Crystal record: Ta3Ir5 (Amm2)

This crystal was built from V3Ir5 (Amm2; itself a constructed crystal) by replacing V by Ta.

Our DFT code relaxed the cell in r2SCAN, with our DFT code's soft PAW datasets, plane waves to 500 eV, Gaussian smearing of 0.1 eV. A copy was also relaxed with PBEsol (our DFT code) and the machine-learned potential MACE-MPA-0.

Computing times, on virtual CPUs of a shared AMD EPYC server
Method | k-points | One run
r2SCAN (our DFT code) | 9×8×8 | 2.7 min on 1 CPU
PBEsol (our DFT code) | 9×8×8 | 86 s on 1 CPU
MS2 (VASP) | 9×8×8 | not given
MS-PBEl (VASP) | 9×8×8 | not given
MACE-MPA-0 | n/a | under 1 s on 1 CPU
One run is the wall time to compute the 8-atom cell from scratch, at fixed geometry with those k-points, plus any analysis of its bands, orbitals and charges, which differs between methods.

The density of states is a broadened average over interpolated bands, and can be 20% or more from the value at the Fermi level itself.

Property | Method and value
Formation energy (eV/atom) | r2SCAN gives −0.633, PBEsol gives −0.584, MACE-MPA-0 gives −0.573
Volume per atom (Å³) | r2SCAN gives 15.38, PBEsol gives 15.16, MACE-MPA-0 gives 15.50
Bulk modulus (GPa) | PBEsol gives 316, MACE-MPA-0 gives 325
Density of states at E_F (states/eV per atom) | r2SCAN gives 0.51, PBEsol gives 0.56
Shear modulus (GPa) | PBEsol gives 152, MACE-MPA-0 gives 121
Debye temperature from elasticity (K) | PBEsol gives 365, MACE-MPA-0 gives 329
Highest phonon at Γ (cm⁻¹) | r2SCAN gives 212, PBEsol gives 215, MACE-MPA-0 gives 163

It has no band gap in r2SCAN, and the states at the Fermi level are mainly Ta d and Ir d.

At 0 K, r2SCAN finds no imaginary vibration at the zone centre.

data_Ta3Ir5
_symmetry_space_group_name_H-M 'Amm2'
_symmetry_Int_Tables_number 38
_cell_length_a 4.535
_cell_length_b 5.608
_cell_length_c 9.675
_cell_angle_alpha 90
_cell_angle_beta 90
_cell_angle_gamma 90
loop_
_atom_site_label
_atom_site_fract_x
_atom_site_fract_y
_atom_site_fract_z
Ta1 0 0 0.001
Ta2 0 0 0.5141
Ta3 0.5 0 0.3201
Ir1 0.5 0 0.8323
Ir2 0 0.2543 0.26
Ir3 0.5 0.25 0.0813